Relaxed point defects in HgZn2Se3 (Cc)

Each is one defect in a periodic cell, named by the atoms that it adds and removes. Nearby atoms may have rearranged, and its site needn't be the most stable one. Unless it was free, the lattice is the bulk crystal's, which may come from another functional.

Sn in place of one Se atom (Hg8Se23SnZn16, charge +2), loosely relaxed in r2SCAN+rVV10:
48
Lattice="-5.8679 6.1672 6.6785 -5.8679 -6.1672 6.6785 8.3186 6.1672 6.6927" pbc="T T T"
Hg -1.5 -1.448 3.428
Se -4.73 -3.097 5.845
Se -4.812 0.941 5.764
Se 2.203 1.036 5.814
Se -1.076 3.251 5.836
Se -1.084 -1.166 5.946
Se -4.728 5.068 5.892
Se 2.462 5.005 5.973
Zn -2.437 -3.096 6.593
Zn -2.394 5.153 6.595
Zn 4.793 5.259 6.632
Hg -2.335 1.068 6.665
Zn 1.214 3.084 6.71
Sn -5.38 5.769 8.315
Hg -5.402 -3.783 8.568
Se -2.171 -3.123 9.1
Se -5.974 -0.888 9.082
Se -5.768 2.726 9.085
Se 4.502 5.118 9.101
Se -2.67 5.218 9.098
Se 1.204 2.882 9.154
Se 1.253 7.399 9.248
Se -2.194 1.213 9.322
Hg -3.449 -0.969 10.029
Zn 3.56 7.172 10.048
Zn -7.172 1.012 10.097
Zn -3.52 3.069 10.093
Zn 3.46 3.104 10.085
Hg 0.324 5.138 10.068
Zn -7.232 -2.684 10.157
Zn -3.095 7.337 10.203
Zn 0.067 0.996 10.263
Se -7.183 1.03 12.506
Se -3.347 3.238 12.512
Se 0.157 9.449 12.506
Se 0.268 0.971 12.666
Se 0.058 4.967 12.672
Hg -4.645 1.074 13.231
Hg -1.061 7.271 13.238
Zn -1.039 2.866 13.322
Zn 2.425 5.079 13.26
Zn 2.473 9.126 13.251
Zn -4.631 5.111 13.359
Se -1.019 2.887 15.844
Se -4.802 5.199 15.8
Se -1.097 7.407 15.932
Hg -2.255 5.136 16.359
Zn -5.755 3.192 16.753

Sn in place of one Se atom (Hg8Se23SnZn16, charge -1, atomic moments summing to 0.6 μB), loosely relaxed in r2SCAN+rVV10:
48
Lattice="-5.8679 6.1672 6.6785 -5.8679 -6.1672 6.6785 8.3186 6.1672 6.6927" pbc="T T T"
Sn 0.179 1.407 2.783
Hg -0.802 -1.004 3.025
Se -4.619 -2.949 5.794
Se -4.82 0.992 5.76
Se -1.094 -1.263 5.881
Se -1.125 3.314 5.885
Se 2.432 4.937 5.931
Se -4.701 5.077 5.995
Hg -2.247 0.987 6.481
Zn -5.838 -1.047 6.674
Zn -5.794 3.031 6.672
Zn 1.185 3.01 6.713
Zn 4.729 5.133 6.724
Zn -2.418 5.189 6.772
Se -5.961 -0.898 9.132
Se -5.741 2.784 9.125
Se 4.736 5.145 9.145
Se -2.156 -3.288 9.191
Se -2.274 1.171 9.186
Se 1.346 2.889 9.166
Se -2.406 5.14 9.216
Se 1.314 7.339 9.292
Hg -3.411 -1.091 9.927
Zn 0.011 1.009 9.965
Zn -3.488 3.098 10.028
Hg 0.145 5.075 9.954
Zn 3.64 7.13 10.018
Zn -7.138 -2.769 10.089
Zn -7.058 1.035 10.122
Zn 3.647 3.193 10.061
Zn -3.3 7.147 10.271
Se -0.201 0.984 12.378
Se -3.401 3.248 12.487
Se 0.198 9.431 12.517
Se -7.146 1 12.55
Se 0.153 4.958 12.64
Se -3.509 7.146 12.677
Hg -4.589 1.038 13.29
Zn -8.231 3.034 13.394
Zn -1.115 3.013 13.364
Zn -4.708 5.115 13.386
Hg -0.919 7.228 13.41
Hg 2.155 1.139 13.605
Se -1.033 2.93 15.83
Se -4.755 5.15 15.827
Se -1.028 7.348 16.052
Zn -5.753 3.139 16.745
Hg -2.249 5.101 16.735

Sn in place of one Se atom (Hg8Se23SnZn16, charge +1, atomic moments summing to 0.6 μB), relaxed in r2SCAN+rVV10:
48
Lattice="-5.8679 6.1672 6.6785 -5.8679 -6.1672 6.6785 8.3186 6.1672 6.6927" pbc="T T T"
Se 0.033 1.153 2.625
Hg -1.229 -1.098 3.293
Sn -0.838 3.92 5.634
Se -4.686 -2.941 5.904
Se -4.514 1.069 5.87
Se 2.064 4.716 5.922
Se -4.623 4.94 5.908
Se -1.127 -1.173 5.968
Hg -1.327 1.398 6.524
Zn -5.819 2.937 6.687
Zn -2.427 -3.01 6.799
Zn 4.612 5.023 6.77
Zn -2.512 5.602 6.863
Zn 1.418 2.617 7.062
Se -5.992 -0.882 9.034
Se -5.797 2.941 9.144
Se -2.254 -3.273 9.234
Se -2.251 1.196 9.198
Se 4.545 5.129 9.184
Se -2.47 5.18 9.222
Se 1.319 7.36 9.337
Se 1.279 2.841 9.41
Zn -7.027 -2.973 9.673
Hg -3.445 -1.012 9.804
Zn -7.08 1.081 10.046
Zn -3.51 3.088 10.014
Hg 0.084 5.15 9.962
Zn -0.05 0.907 10.141
Zn -3.549 7.201 10.115
Zn 0.042 9.284 10.084
Zn 3.609 3.11 10.167
Zn 3.616 7.191 10.169
Se -7.158 1.241 12.499
Se -3.369 3.147 12.473
Se -3.526 6.964 12.546
Se 0.145 9.412 12.537
Se -0.161 0.862 12.566
Se 0.182 4.935 12.629
Hg 2.422 0.975 13.295
Zn 2.523 5.307 13.266
Hg -0.961 7.17 13.303
Hg -4.608 1.008 13.363
Zn -1.085 2.984 13.355
Zn -4.696 4.958 13.4
Se -1.037 2.905 15.814
Se -4.791 5.117 15.845
Se -1.054 7.369 15.98
Hg -2.241 5.12 16.569

Sb in place of one Se atom (Hg8SbSe23Zn16, charge +1, atomic moments summing to 1.3 μB), relaxed in r2SCAN+rVV10:
48
Lattice="-5.8679 6.1672 6.6785 -5.8679 -6.1672 6.6785 8.3186 6.1672 6.6927" pbc="T T T"
Sb 0.121 1.299 2.631
Hg -1.018 -1.058 3.159
Se -4.631 -2.919 5.847
Se -4.825 0.992 5.81
Se -1.09 3.248 5.85
Se -1.099 -1.212 5.902
Se -4.644 4.951 5.94
Se 2.436 4.975 5.972
Hg -2.286 1.009 6.623
Zn -5.875 2.998 6.708
Zn 1.203 3.034 6.717
Zn 4.731 5.136 6.741
Zn -2.352 5.155 6.723
Se -2.176 -3.244 9.166
Se -5.967 -0.908 9.15
Se -5.752 2.858 9.157
Se 1.328 2.891 9.172
Se -2.397 5.122 9.167
Se 4.674 5.138 9.181
Se -2.253 1.17 9.292
Se 1.303 7.354 9.298
Hg -3.441 -1.077 9.988
Zn 0.047 1.005 10.033
Hg 0.165 5.096 9.972
Zn -7.109 -2.797 10.089
Zn -7.062 1.05 10.081
Zn -3.481 3.115 10.061
Zn 3.607 3.139 10.067
Zn 3.606 7.143 10.071
Zn -3.238 7.153 10.156
Se -7.158 0.997 12.511
Se -0.094 0.991 12.484
Se -3.389 3.251 12.511
Se -3.6 7.166 12.544
Se 0.16 9.434 12.525
Se 0.117 4.974 12.645
Hg 2.431 1.012 13.222
Hg -4.621 1.064 13.297
Hg -1.022 7.235 13.33
Zn -8.197 3.023 13.376
Zn -1.111 3.023 13.39
Zn -4.686 5.124 13.384
Zn 2.416 5.157 13.401
Se -4.76 5.154 15.828
Se -1.012 2.886 15.853
Se -1.041 7.354 15.998
Hg -2.227 5.103 16.619
Zn -5.754 3.142 16.758

Sb in place of one Se atom (Hg8SbSe23Zn16, charge +3), loosely relaxed in r2SCAN+rVV10:
48
Lattice="-5.8679 6.1672 6.6785 -5.8679 -6.1672 6.6785 8.3186 6.1672 6.6927" pbc="T T T"
Hg -0.967 -0.986 3.168
Se -4.514 -2.717 5.774
Se -1.083 -1.208 5.846
Se -4.879 1.025 5.839
Se 2.175 1.024 5.871
Se -1.143 3.171 5.924
Se 2.454 4.983 6.02
Se -4.794 5.135 6.212
Hg -2.379 0.899 6.632
Zn 1.176 3.089 6.725
Zn -2.347 5.122 6.716
Zn -5.89 2.981 6.837
Zn 4.742 5.049 6.808
Sb -4.905 6.506 8.494
Se -2.107 -3.117 9.158
Se -5.936 -1.117 9.162
Se -5.804 2.739 9.235
Se 1.334 2.891 9.183
Se -2.645 5.176 9.227
Se 4.751 5.222 9.207
Se -2.276 1.212 9.271
Se 1.275 7.386 9.294
Zn -0.011 1.034 10.031
Zn 3.668 3.218 9.99
Hg -3.427 -0.998 10.078
Zn -7.02 0.875 10.092
Zn -3.595 3.028 10.146
Hg 0.457 5.114 10.146
Zn 3.548 7.137 10.118
Zn -7.318 -2.661 10.276
Zn -2.781 7.348 10.391
Se -7.175 0.945 12.525
Se -0.231 0.967 12.495
Se -3.423 3.242 12.564
Se 0.179 9.41 12.564
Hg 2.163 1.594 12.666
Se 0.029 5.003 12.719
Hg -4.65 1.046 13.291
Zn -8.108 3.002 13.363
Zn -1.171 3.031 13.438
Zn -4.716 5.102 13.405
Zn 2.342 5.214 13.424
Hg -1.132 7.306 13.384
Se -1.04 2.87 15.917
Se -4.769 5.197 15.853
Se -1.01 7.368 16.05
Hg -2.241 5.147 16.406
Zn -5.724 3.188 16.812

Sb in place of one Se atom (Hg8SbSe23Zn16, charge +2, atomic moments summing to 0.6 μB), relaxed in r2SCAN+rVV10:
48
Lattice="-5.8679 6.1672 6.6785 -5.8679 -6.1672 6.6785 8.3186 6.1672 6.6927" pbc="T T T"
Sb 0.125 1.268 2.64
Hg -1.05 -1.065 3.181
Se -4.825 0.984 5.807
Se -1.095 3.234 5.849
Se -4.644 -2.94 5.861
Se -1.107 -1.205 5.907
Se -4.65 4.925 5.944
Se 2.436 4.982 5.973
Hg -2.297 1.01 6.65
Zn -5.899 2.973 6.713
Zn 1.2 3.043 6.709
Zn 4.735 5.132 6.736
Zn -2.348 5.152 6.713
Se -5.965 -0.92 9.141
Se -2.175 -3.236 9.155
Se -5.763 2.861 9.16
Se 1.331 2.883 9.165
Se -2.384 5.093 9.155
Se 4.665 5.117 9.181
Se -2.245 1.16 9.318
Se 1.306 7.351 9.293
Hg -3.451 -1.078 9.994
Zn 0.068 0.998 10.036
Hg 0.184 5.094 9.976
Zn -7.088 -2.81 10.088
Zn -7.058 1.035 10.066
Zn -3.491 3.103 10.068
Zn 3.606 3.113 10.071
Zn -3.186 7.134 10.099
Zn 3.617 7.132 10.065
Se -7.173 0.994 12.496
Se -0.079 0.99 12.501
Se -3.393 3.24 12.512
Se -3.648 7.169 12.477
Se 0.142 9.422 12.517
Se 0.104 4.978 12.644
Hg 2.452 0.981 13.199
Hg -4.64 1.061 13.292
Hg -1.063 7.231 13.306
Zn -8.199 3.02 13.369
Zn -1.115 3.024 13.392
Zn -4.682 5.12 13.371
Zn 2.413 5.155 13.394
Se -4.752 5.149 15.818
Se -0.999 2.872 15.854
Se -1.049 7.338 15.977
Hg -2.22 5.087 16.612
Zn -5.75 3.138 16.751

Sb in place of one Se atom (Hg8SbSe23Zn16, charge -1), loosely relaxed in r2SCAN+rVV10:
48
Lattice="-5.8679 6.1672 6.6785 -5.8679 -6.1672 6.6785 8.3186 6.1672 6.6927" pbc="T T T"
Sb 0.124 1.282 2.702
Hg -1.079 -1 3.181
Se -4.591 -2.909 5.775
Se -4.819 0.995 5.8
Se -1.098 -1.243 5.95
Se -1.097 3.303 5.885
Se -4.646 4.982 5.913
Se 2.445 4.963 5.935
Hg -2.247 1.025 6.553
Zn -5.855 -1.046 6.698
Zn -5.83 3.026 6.711
Zn 1.214 3.013 6.692
Zn 4.75 5.166 6.704
Hg -5.857 -5.096 6.77
Zn -2.391 5.168 6.766
Se -6.002 -0.974 9.15
Se 4.626 5.139 9.132
Se -2.139 -3.263 9.191
Se -5.783 2.879 9.166
Se 1.333 2.863 9.15
Se -2.38 5.127 9.201
Se -2.301 1.178 9.257
Se 1.296 7.344 9.304
Hg -3.457 -1.105 9.924
Zn -0.012 1.017 10.028
Zn -3.511 3.134 10.047
Zn 3.613 3.144 10.042
Hg 0.162 5.061 9.955
Zn 3.606 7.158 10.049
Zn -7.141 -2.927 10.095
Zn -7.027 1.023 10.082
Zn -3.355 7.162 10.125
Se -0.068 0.998 12.45
Se -7.15 0.992 12.526
Se -3.394 3.254 12.504
Se 0.19 9.437 12.525
Se 0.15 4.96 12.641
Se -3.532 7.158 12.575
Hg -4.602 1.049 13.302
Hg -0.986 7.229 13.347
Zn -8.212 3.012 13.409
Zn -1.098 2.999 13.366
Zn -4.679 5.146 13.389
Se -1.064 2.928 15.826
Se -4.769 5.182 15.831
Se -1.007 7.358 16.011
Hg -2.243 5.126 16.632
Zn -5.746 3.157 16.75

Sb in place of one Se atom (Hg16SbSe47Zn32, atomic moments summing to 0.6 μB), relaxed in r2SCAN+rVV10:
96
Lattice="4.6426 0 -13.3641 -14.1865 0 -0.0143 -7.0933 12.3345 -0.0071" pbc="T T T"
Hg -2.465 1.064 -13.363
Zn -9.536 5.138 -13.357
Hg -13.117 7.251 -13.366
Hg -5.997 7.257 -13.35
Zn -13.033 11.31 -13.376
Zn -5.983 3.038 -13.337
Zn 1.1 3.054 -13.314
Zn -9.531 9.186 -13.342
Zn -2.439 9.162 -13.33
Zn -6.008 11.305 -13.342
Se -5.785 2.96 -10.895
Se 1.15 2.974 -10.873
Se -2.558 5.187 -10.931
Se -9.674 5.251 -10.916
Se -9.416 9.107 -10.893
Se -2.335 9.063 -10.895
Se -13.103 11.287 -10.934
Se -6.13 11.302 -10.907
Se -2.333 1.186 -10.725
Sb -9.373 1.299 -10.747
Se -5.937 7.302 -10.712
Se -13.016 7.363 -10.732
Hg -3.551 11.348 -10.241
Zn -6.952 1.004 -10.06
Zn -0.017 1.014 -9.998
Zn -3.528 3.167 -9.984
Zn -10.772 3.286 -10.006
Hg -7.201 5.032 -10.024
Hg -0.099 5.152 -10.006
Zn -3.621 7.189 -10.011
Zn -10.709 7.257 -9.996
Zn -14.249 9.337 -10.01
Zn -7.141 9.281 -9.985
Hg -10.633 11.284 -10.002
Se -7.256 1.012 -7.6
Se -0.168 1.012 -7.551
Se -10.833 7.182 -7.555
Se -3.73 7.18 -7.567
Se -14.135 9.424 -7.565
Se -3.492 3.239 -7.536
Se -10.613 3.262 -7.537
Se -7.047 9.404 -7.538
Se -17.716 11.145 -7.507
Se -14.184 5.009 -7.38
Se -7.081 4.993 -7.385
Se -10.624 11.178 -7.366
Hg -11.839 1.029 -6.732
Hg -4.799 1.084 -6.66
Zn -8.316 3.021 -6.677
Zn -4.754 5.141 -6.684
Hg -8.339 7.233 -6.699
Hg -15.429 7.265 -6.706
Zn -11.857 9.21 -6.651
Zn -4.754 9.216 -6.66
Zn -15.421 11.321 -6.735
Zn -8.3 11.31 -6.674
Zn -1.214 3.033 -6.644
Zn -11.876 5.149 -6.647
Se -15.54 11.327 -4.282
Se -8.198 2.917 -4.228
Se -1.113 2.925 -4.191
Se -11.983 5.156 -4.203
Se -4.883 5.152 -4.242
Se -11.753 9.098 -4.206
Se -4.652 9.094 -4.217
Se -8.434 11.323 -4.226
Se -11.78 1.178 -4.072
Se -15.329 7.34 -4.059
Se -8.243 7.336 -4.051
Se -4.706 1.163 -4.03
Zn -9.46 1.019 -3.357
Hg -9.477 5.08 -3.364
Zn -5.92 7.185 -3.361
Hg -13.073 11.253 -3.367
Hg -5.935 11.272 -3.391
Zn -2.383 1.022 -3.347
Zn -13.019 3.126 -3.307
Zn -5.923 3.14 -3.309
Hg -2.401 5.101 -3.342
Zn -13.013 7.2 -3.327
Zn -16.557 9.309 -3.333
Zn -9.471 9.299 -3.308
Se -9.587 1.018 -0.911
Se -2.556 1.012 -0.899
Se -5.826 3.236 -0.867
Se -13.127 7.165 -0.888
Se -6.041 7.162 -0.918
Se -16.446 9.398 -0.893
Se -9.361 9.42 -0.862
Se -12.93 3.204 -0.837
Se -19.991 11.096 -0.75
Se -16.494 5.008 -0.71
Se -9.41 5.005 -0.72
Se -12.961 11.157 -0.724
Hg -14.235 0.937 -0.134
Zn -7.084 5.138 -0.013

Bi in place of one Se atom (BiHg8Se23Zn16, charge -1), loosely relaxed in r2SCAN+rVV10:
48
Lattice="-5.8679 6.1672 6.6785 -5.8679 -6.1672 6.6785 8.3186 6.1672 6.6927" pbc="T T T"
Bi 0.156 1.34 2.731
Hg -1.095 -1.008 3.165
Se -4.584 -2.907 5.767
Se -4.823 0.989 5.8
Se -1.103 3.305 5.894
Se -4.638 4.97 5.908
Se 2.443 4.963 5.933
Se -1.096 -1.245 5.951
Hg -2.252 1.019 6.543
Zn -5.856 -1.056 6.693
Zn -5.827 3.022 6.709
Zn 1.216 3.014 6.687
Zn 4.751 5.167 6.697
Hg -5.867 -5.107 6.752
Zn -2.391 5.173 6.77
Se -6 -0.973 9.146
Se 1.332 2.85 9.144
Se 4.607 5.138 9.121
Se -2.124 -3.258 9.193
Se -2.317 1.174 9.246
Se -5.784 2.871 9.16
Se -2.362 5.1 9.203
Se 1.292 7.344 9.305
Hg -3.456 -1.109 9.929
Zn -0.032 1.016 10.017
Zn 3.611 3.143 10.039
Hg 0.183 5.051 9.955
Zn -7.216 -2.861 10.115
Zn -7.017 1.022 10.087
Zn -3.524 3.124 10.052
Zn 3.599 7.153 10.053
Zn -3.263 7.139 10.152
Se -0.081 0.997 12.435
Se -7.149 0.993 12.53
Se -3.396 3.251 12.505
Se 0.193 9.438 12.526
Se 0.149 4.96 12.64
Se -3.519 7.155 12.589
Hg -4.603 1.05 13.306
Zn -8.21 3.013 13.411
Zn -1.097 2.999 13.358
Zn -4.679 5.142 13.388
Hg -0.972 7.232 13.361
Se -1.096 2.931 15.816
Se -4.772 5.189 15.828
Se -0.998 7.359 16.02
Hg -2.252 5.138 16.631
Zn -5.737 3.164 16.753

Bi in place of one Se atom (BiHg8Se23Zn16, charge +1, atomic moments summing to 1.5 μB), relaxed in r2SCAN+rVV10:
48
Lattice="-5.8679 6.1672 6.6785 -5.8679 -6.1672 6.6785 8.3186 6.1672 6.6927" pbc="T T T"
Bi 0.147 1.396 2.63
Hg -1.002 -1.046 3.122
Se -4.631 -2.919 5.845
Se -4.829 0.984 5.808
Se -1.1 -1.221 5.882
Se -1.1 3.241 5.875
Se -4.633 4.918 5.93
Se 2.431 4.975 5.979
Hg -2.296 0.98 6.62
Zn -5.888 2.982 6.709
Zn 1.204 3.035 6.716
Zn -2.352 5.161 6.735
Zn 4.725 5.133 6.753
Se -2.166 -3.235 9.165
Se -5.967 -0.89 9.153
Se -5.75 2.854 9.152
Se 1.328 2.875 9.169
Se -2.389 5.102 9.172
Se 4.674 5.13 9.185
Se -2.26 1.165 9.285
Se 1.303 7.353 9.302
Hg -3.44 -1.076 10.007
Zn 0.032 1 10.032
Hg 0.185 5.084 9.965
Zn -7.199 -2.679 10.149
Zn -7.063 1.069 10.089
Zn -3.49 3.103 10.069
Zn 3.606 3.139 10.064
Zn 3.602 7.128 10.073
Zn -3.115 7.139 10.199
Se -7.163 0.997 12.518
Se -0.106 0.986 12.482
Se -3.389 3.245 12.514
Se -3.606 7.159 12.55
Se 0.154 9.436 12.524
Se 0.118 4.974 12.643
Hg 2.44 0.984 13.114
Hg -4.628 1.065 13.303
Hg -1.019 7.237 13.339
Zn -8.195 3.027 13.372
Zn -1.107 3.026 13.383
Zn -4.7 5.11 13.381
Zn 2.412 5.152 13.401
Se -1.018 2.876 15.848
Se -4.761 5.156 15.825
Se -1.039 7.352 16.003
Hg -2.231 5.1 16.608
Zn -5.746 3.147 16.76

Bi in place of one Se atom (BiHg8Se23Zn16, charge +3), relaxed in r2SCAN+rVV10:
48
Lattice="-5.8679 6.1672 6.6785 -5.8679 -6.1672 6.6785 8.3186 6.1672 6.6927" pbc="T T T"
Se -0.052 1.119 2.763
Hg -1.256 -1.293 3.521
Bi -0.026 2.722 5.047
Se 2.077 1.032 5.895
Se -4.74 1.06 5.879
Se 2.47 5.005 5.903
Se -4.625 -2.916 5.989
Se -4.696 4.919 5.95
Se -1.257 -1.16 6.106
Hg -2.113 1.486 6.449
Zn -5.87 -0.919 6.691
Zn 4.745 5.206 6.785
Zn -2.67 5.585 6.95
Zn 2.17 3.084 7.253
Zn -7.171 -3.017 8.922
Se -2.236 -3.311 9.211
Se -5.988 -0.972 9.16
Se -2.268 1.26 9.176
Se -5.84 2.857 9.18
Se 4.621 5.155 9.211
Se -2.474 5.111 9.257
Se 1.308 2.928 9.418
Se 1.308 7.4 9.359
Hg -3.318 -1.016 9.738
Hg 0.095 5.215 9.957
Zn -7.151 1.005 10.074
Zn -0.042 0.958 10.068
Zn -3.589 3.069 10.063
Zn -3.475 7.163 10.072
Zn 3.585 7.125 10.162
Zn 3.606 3.21 10.255
Se -7.118 0.935 12.512
Se -0.138 1.042 12.513
Se -3.516 3.272 12.48
Se 0.121 9.485 12.535
Se 0.106 4.959 12.65
Hg 2.417 1.03 12.997
Zn -1.271 3.055 13.316
Hg -4.578 1.054 13.415
Zn -8.165 2.948 13.43
Hg -0.758 7.241 13.433
Zn 2.374 9.145 13.442
Zn -4.839 5.064 13.455
Se -1.174 2.893 15.768
Se -4.802 5.155 15.88
Se -1.127 7.399 16.044
Hg -2.26 5.127 16.604
Zn -5.832 3.151 16.77

Bi in place of one Se atom (BiHg8Se23Zn16, atomic moments summing to 0.7 μB), relaxed in r2SCAN+rVV10:
48
Lattice="-5.8679 6.1672 6.6785 -5.8679 -6.1672 6.6785 8.3186 6.1672 6.6927" pbc="T T T"
Se 0.084 1.2 2.624
Hg -1.025 -1.063 3.221
Zn -1.307 2.97 3.451
Se -4.537 -2.959 5.768
Se -4.758 1.051 5.765
Se -1.089 -1.192 5.933
Se -1.079 3.234 5.879
Se 2.471 4.963 5.904
Se -4.635 4.978 5.959
Hg -5.82 -5.095 6.634
Hg -2.255 1.018 6.738
Zn -5.863 3.019 6.715
Zn 1.232 3.038 6.698
Zn -2.34 5.151 6.726
Zn 4.751 5.154 6.711
Se -2.146 -3.28 9.211
Bi -6.145 -1.008 9.156
Se -5.76 2.888 9.169
Se 1.306 2.963 9.165
Se -2.502 5.168 9.173
Se 4.701 5.159 9.153
Se 1.27 7.313 9.303
Se -2.19 1.201 9.372
Hg -3.494 -1.081 9.826
Zn 3.581 3.186 10.009
Hg -0.001 5.11 9.957
Zn 3.563 7.129 10.018
Zn 0.118 1.032 10.066
Zn -7.178 1.182 10.143
Zn -3.483 3.119 10.072
Zn -3.485 7.223 10.088
Se -0.026 1.004 12.51
Se -3.379 3.267 12.524
Se -3.587 7.169 12.523
Se 0.185 9.433 12.52
Se -7.134 1.021 12.563
Se 0.177 4.972 12.664
Zn 2.561 5.146 13.156
Hg -4.557 1.033 13.296
Hg -1.038 7.236 13.292
Zn -1.091 3.013 13.385
Zn -4.673 5.151 13.402
Zn -8.149 3.043 13.455
Se -1.085 2.855 15.834
Se -4.733 5.17 15.844
Se -1.11 7.395 15.963
Zn -5.741 3.145 16.743
Hg -2.189 5.097 16.655

Bi in place of one Se atom (BiHg8Se23Zn16, charge +2, atomic moments summing to 0.7 μB), relaxed in r2SCAN+rVV10:
48
Lattice="-5.8679 6.1672 6.6785 -5.8679 -6.1672 6.6785 8.3186 6.1672 6.6927" pbc="T T T"
Bi 0.197 1.387 2.684
Hg -1.031 -1.019 3.154
Se -4.83 0.989 5.825
Se 2.178 1.023 5.764
Se -4.655 -2.924 5.882
Se -1.107 -1.204 5.893
Se -1.11 3.232 5.888
Se -4.629 4.903 5.942
Se 2.432 4.999 6.002
Hg -2.311 0.981 6.664
Zn -5.907 2.976 6.73
Zn 1.189 3.069 6.728
Zn -2.339 5.171 6.727
Zn 4.729 5.127 6.773
Se -2.153 -3.187 9.157
Se -5.968 -0.883 9.157
Se -5.76 2.885 9.167
Se 1.332 2.871 9.176
Se -2.362 5.073 9.161
Se 4.667 5.122 9.211
Se -2.247 1.169 9.323
Se 1.307 7.368 9.309
Hg -3.461 -1.049 10.038
Hg 0.22 5.09 9.973
Zn 0.051 1.002 10.066
Zn -7.064 1.081 10.073
Zn -3.501 3.098 10.086
Zn 3.605 3.118 10.079
Zn -2.974 7.136 10.14
Zn 3.608 7.13 10.09
Zn -7.18 -2.672 10.169
Se -7.178 1.007 12.502
Se -0.079 0.987 12.529
Se -3.396 3.245 12.526
Se 0.141 9.434 12.527
Se 0.091 4.989 12.645
Hg 2.478 0.961 13.09
Hg -4.656 1.077 13.313
Hg -1.073 7.246 13.307
Zn -8.198 3.032 13.367
Zn -1.117 3.033 13.392
Zn -4.695 5.122 13.372
Zn 2.387 5.172 13.409
Se -4.741 5.173 15.82
Se -0.993 2.86 15.858
Se -1.051 7.346 15.979
Hg -2.207 5.085 16.607
Zn -5.73 3.168 16.761
